Relaxed point defects in Y2NiSi3 (Pmmn)

Each is one defect in a periodic cell, named by the atoms that it adds and removes. Nearby atoms may have rearranged, and its site needn't be the most stable one. Unless it was free, the lattice is the bulk crystal's, which may come from another functional.

One Y vacancy (Ni16Si48Y31), relaxed in r2SCAN:
95
Lattice="8.2167 -7.8514 0 16.4333 0 0 16.4333 -15.7028 13.4032" pbc="T T T"
Si 11.302 -6.868 0.019
Si 15.404 -6.873 0.036
Si 19.517 -6.873 0.036
Si 23.619 -6.868 0.019
Si 3.083 -2.941 0.036
Si 7.186 -2.946 0.019
Si 11.302 -2.946 0.019
Si 15.404 -2.941 0.036
Ni 9.244 -6.886 1.108
Ni 13.345 -6.867 1.14
Ni 17.46 -6.868 1.139
Ni 21.575 -6.867 1.14
Ni 5.142 -2.948 1.14
Ni 9.244 -2.929 1.108
Ni 13.345 -2.948 1.14
Ni 17.46 -2.946 1.139
Y 11.304 -8.839 2.324
Y 15.4 -8.826 2.324
Y 19.52 -8.826 2.324
Y 23.617 -8.839 2.324
Y 7.202 -4.907 2.313
Y 11.286 -4.907 2.313
Y 15.4 -4.907 2.325
Y 19.52 -4.907 2.325
Si 13.367 -10.799 3.394
Si 17.46 -10.781 3.352
Si 21.554 -10.799 3.394
Si 25.677 -10.796 3.385
Si 9.244 -6.885 3.352
Si 13.337 -6.866 3.394
Si 17.46 -6.869 3.385
Si 21.584 -6.866 3.394
Si 17.46 -12.759 4.707
Si 25.677 -12.759 4.849
Si 13.375 -12.759 4.874
Si 21.546 -12.759 4.874
Si 9.244 -8.824 4.856
Si 13.352 -8.833 4.864
Si 17.46 -8.841 4.856
Si 21.569 -8.833 4.864
Y 23.62 -10.804 5.549
Y 27.734 -10.804 5.549
Y 15.404 -6.861 5.549
Y 19.517 -6.861 5.549
Y 15.435 -10.814 5.572
Y 19.486 -10.814 5.572
Y 7.218 -6.852 5.572
Y 11.269 -6.852 5.572
Y 21.569 -16.684 7.855
Y 29.785 -16.684 7.855
Y 33.894 -16.721 7.856
Y 25.677 -16.648 7.856
Y 21.576 -12.759 7.868
Y 25.677 -12.759 7.858
Y 29.779 -12.759 7.868
Si 15.464 -14.708 8.577
Si 19.457 -14.708 8.577
Si 23.615 -14.724 8.553
Si 27.739 -14.724 8.553
Si 11.306 -10.794 8.553
Si 15.464 -10.809 8.577
Si 19.457 -10.809 8.577
Si 23.615 -10.794 8.553
Si 19.524 -16.676 10.014
Si 23.613 -16.692 10.014
Si 27.741 -16.692 10.014
Si 31.83 -16.676 10.014
Si 15.445 -12.759 9.987
Si 19.476 -12.759 9.987
Si 23.621 -12.759 10.028
Si 27.733 -12.759 10.028
Y 21.574 -18.655 11.082
Y 29.78 -18.655 11.082
Y 25.677 -18.644 11.064
Y 33.894 -18.647 11.079
Y 17.46 -14.724 11.064
Y 21.563 -14.713 11.082
Y 25.677 -14.721 11.079
Y 29.791 -14.713 11.082
Ni 23.63 -20.61 12.252
Ni 27.724 -20.61 12.252
Ni 31.837 -20.61 12.278
Ni 35.95 -20.61 12.278
Ni 19.52 -16.687 12.264
Ni 23.617 -16.682 12.264
Ni 27.737 -16.682 12.264
Ni 31.834 -16.687 12.264
Si 21.583 -20.61 13.368
Si 25.677 -20.61 13.368
Si 29.771 -20.61 13.368
Si 33.894 -20.61 13.374
Si 21.569 -16.684 13.373
Si 25.677 -16.669 13.361
Si 29.785 -16.684 13.373
Si 33.894 -16.699 13.361

One Ni vacancy (Ni15Si48Y32), relaxed in r2SCAN:
95
Lattice="8.2167 -7.8514 0 16.4333 0 0 16.4333 -15.7028 13.4032" pbc="T T T"
Si 15.395 -6.87 0.033
Si 19.526 -6.87 0.033
Si 9.244 -4.989 -0.001
Si 3.085 -2.948 0.022
Si 7.186 -2.94 0.022
Si 11.302 -2.94 0.022
Si 15.402 -2.948 0.022
Si 1.027 -0.9 -0.001
Si 7.211 -6.87 0.059
Si 11.276 -6.87 0.059
Ni 13.341 -6.87 1.138
Ni 17.46 -6.87 1.121
Ni 21.579 -6.87 1.138
Ni 9.244 -2.996 1.124
Ni 5.135 -2.944 1.127
Ni 13.352 -2.944 1.127
Ni 17.46 -2.892 1.124
Y 11.297 -8.824 2.317
Y 15.409 -8.839 2.319
Y 19.512 -8.839 2.319
Y 23.624 -8.824 2.317
Y 7.19 -4.916 2.317
Y 11.297 -4.916 2.317
Y 15.409 -4.901 2.319
Y 19.512 -4.901 2.319
Si 9.244 -6.87 3.334
Si 13.352 -10.796 3.378
Si 17.46 -10.803 3.382
Si 21.569 -10.796 3.378
Si 25.677 -10.789 3.382
Si 13.372 -6.87 3.39
Si 17.46 -6.87 3.372
Si 21.549 -6.87 3.39
Si 17.46 -12.767 4.846
Si 25.677 -12.754 4.84
Si 9.244 -8.824 4.846
Si 17.46 -8.837 4.84
Si 21.574 -12.758 4.853
Si 29.78 -12.758 4.853
Si 13.357 -8.833 4.853
Si 21.563 -8.833 4.853
Y 11.298 -10.788 5.547
Y 15.406 -10.803 5.547
Y 19.515 -10.803 5.547
Y 23.623 -10.788 5.547
Y 7.192 -6.87 5.534
Y 11.295 -6.87 5.534
Y 15.412 -6.87 5.552
Y 19.509 -6.87 5.552
Y 25.677 -16.689 7.848
Y 25.677 -12.754 7.848
Y 21.57 -16.685 7.854
Y 29.784 -16.685 7.854
Y 33.894 -16.688 7.855
Y 13.351 -12.757 7.854
Y 17.46 -12.755 7.855
Y 21.57 -12.757 7.854
Si 15.408 -14.721 8.541
Si 19.513 -14.721 8.541
Si 23.625 -14.721 8.55
Si 27.729 -14.721 8.55
Si 11.298 -10.794 8.56
Si 15.406 -10.797 8.56
Si 19.515 -10.797 8.56
Si 23.623 -10.794 8.56
Si 19.518 -16.677 10.03
Si 23.63 -16.684 10.022
Si 27.724 -16.684 10.022
Si 31.837 -16.677 10.03
Si 15.403 -12.766 10.03
Si 19.518 -12.766 10.03
Si 23.63 -12.759 10.022
Si 27.724 -12.759 10.022
Y 17.46 -14.721 11.007
Y 21.569 -18.647 11.087
Y 25.677 -18.649 11.085
Y 29.785 -18.647 11.087
Y 33.894 -18.645 11.085
Y 21.575 -14.721 11.08
Y 25.677 -14.721 11.086
Y 29.779 -14.721 11.08
Ni 23.646 -20.631 12.289
Ni 27.708 -20.631 12.289
Ni 31.841 -20.613 12.269
Ni 35.946 -20.613 12.269
Ni 19.492 -16.663 12.289
Ni 23.624 -16.682 12.269
Ni 27.73 -16.682 12.269
Ni 31.862 -16.663 12.289
Si 29.793 -20.614 13.367
Si 33.894 -20.588 13.379
Si 37.995 -20.614 13.367
Si 21.576 -16.681 13.367
Si 25.677 -16.706 13.379
Si 29.778 -16.681 13.367

One Si vacancy (Ni16Si47Y32), relaxed in r2SCAN:
95
Lattice="8.2167 -7.8514 0 16.4333 0 0 16.4333 -15.7028 13.4032" pbc="T T T"
Si 15.412 -6.87 0.036
Si 19.509 -6.87 0.036
Si 7.191 -2.952 0.029
Si 11.296 -2.952 0.029
Si 3.08 -2.936 0.029
Si 15.408 -2.936 0.029
Si 11.315 -6.87 0.053
Si 23.606 -6.87 0.053
Ni 9.244 -6.87 1.066
Ni 17.46 -2.97 1.138
Ni 5.135 -2.944 1.136
Ni 9.244 -2.918 1.138
Ni 13.352 -2.944 1.136
Ni 13.359 -6.87 1.15
Ni 17.46 -6.87 1.152
Ni 21.562 -6.87 1.15
Y 11.271 -8.863 2.316
Y 23.65 -8.863 2.316
Y 15.392 -8.828 2.325
Y 19.529 -8.828 2.325
Y 7.217 -4.877 2.316
Y 11.271 -4.877 2.316
Y 15.392 -4.912 2.325
Y 19.529 -4.912 2.325
Si 13.352 -10.796 3.388
Si 17.46 -10.759 3.397
Si 21.569 -10.796 3.388
Si 25.677 -10.832 3.397
Si 13.307 -6.87 3.401
Si 17.46 -6.87 3.401
Si 21.614 -6.87 3.401
Si 17.46 -12.719 4.779
Si 25.677 -8.872 4.779
Si 13.358 -12.756 4.865
Si 21.562 -12.756 4.865
Si 25.677 -12.786 4.862
Si 13.346 -8.835 4.865
Si 17.46 -8.806 4.862
Si 21.575 -8.835 4.865
Y 7.253 -6.87 5.504
Y 11.235 -6.87 5.504
Y 15.418 -10.79 5.552
Y 19.503 -10.79 5.552
Y 23.635 -10.802 5.552
Y 27.72 -10.802 5.552
Y 15.388 -6.87 5.556
Y 19.533 -6.87 5.556
Y 33.894 -16.69 7.825
Y 17.46 -12.753 7.825
Y 21.559 -16.687 7.852
Y 25.677 -16.662 7.866
Y 29.795 -16.687 7.852
Y 13.362 -12.756 7.852
Y 21.559 -12.756 7.852
Y 25.677 -12.781 7.866
Si 15.416 -14.721 8.526
Si 19.505 -14.721 8.526
Si 23.614 -14.721 8.549
Si 27.74 -14.721 8.549
Si 15.41 -10.793 8.558
Si 19.511 -10.793 8.558
Si 23.627 -10.798 8.558
Si 27.727 -10.798 8.558
Si 19.508 -16.679 10.017
Si 23.618 -16.684 10.023
Si 27.736 -16.684 10.023
Si 31.846 -16.679 10.017
Si 15.413 -12.764 10.017
Si 19.508 -12.764 10.017
Si 23.618 -12.759 10.023
Si 27.736 -12.759 10.023
Y 33.894 -18.656 11.08
Y 21.569 -18.647 11.084
Y 25.677 -18.638 11.08
Y 29.785 -18.647 11.084
Y 17.46 -14.721 11.055
Y 21.568 -14.721 11.077
Y 25.677 -14.721 11.08
Y 29.786 -14.721 11.077
Ni 23.637 -20.619 12.266
Ni 27.717 -20.619 12.266
Ni 31.829 -20.611 12.275
Ni 35.958 -20.611 12.275
Ni 19.501 -16.675 12.266
Ni 23.612 -16.683 12.275
Ni 27.742 -16.683 12.275
Ni 31.854 -16.675 12.266
Si 21.589 -20.617 13.379
Si 25.677 -20.594 13.399
Si 29.766 -20.617 13.379
Si 33.894 -20.624 13.369
Si 21.549 -16.677 13.379
Si 25.677 -16.67 13.369
Si 29.805 -16.677 13.379
Si 33.894 -16.7 13.399
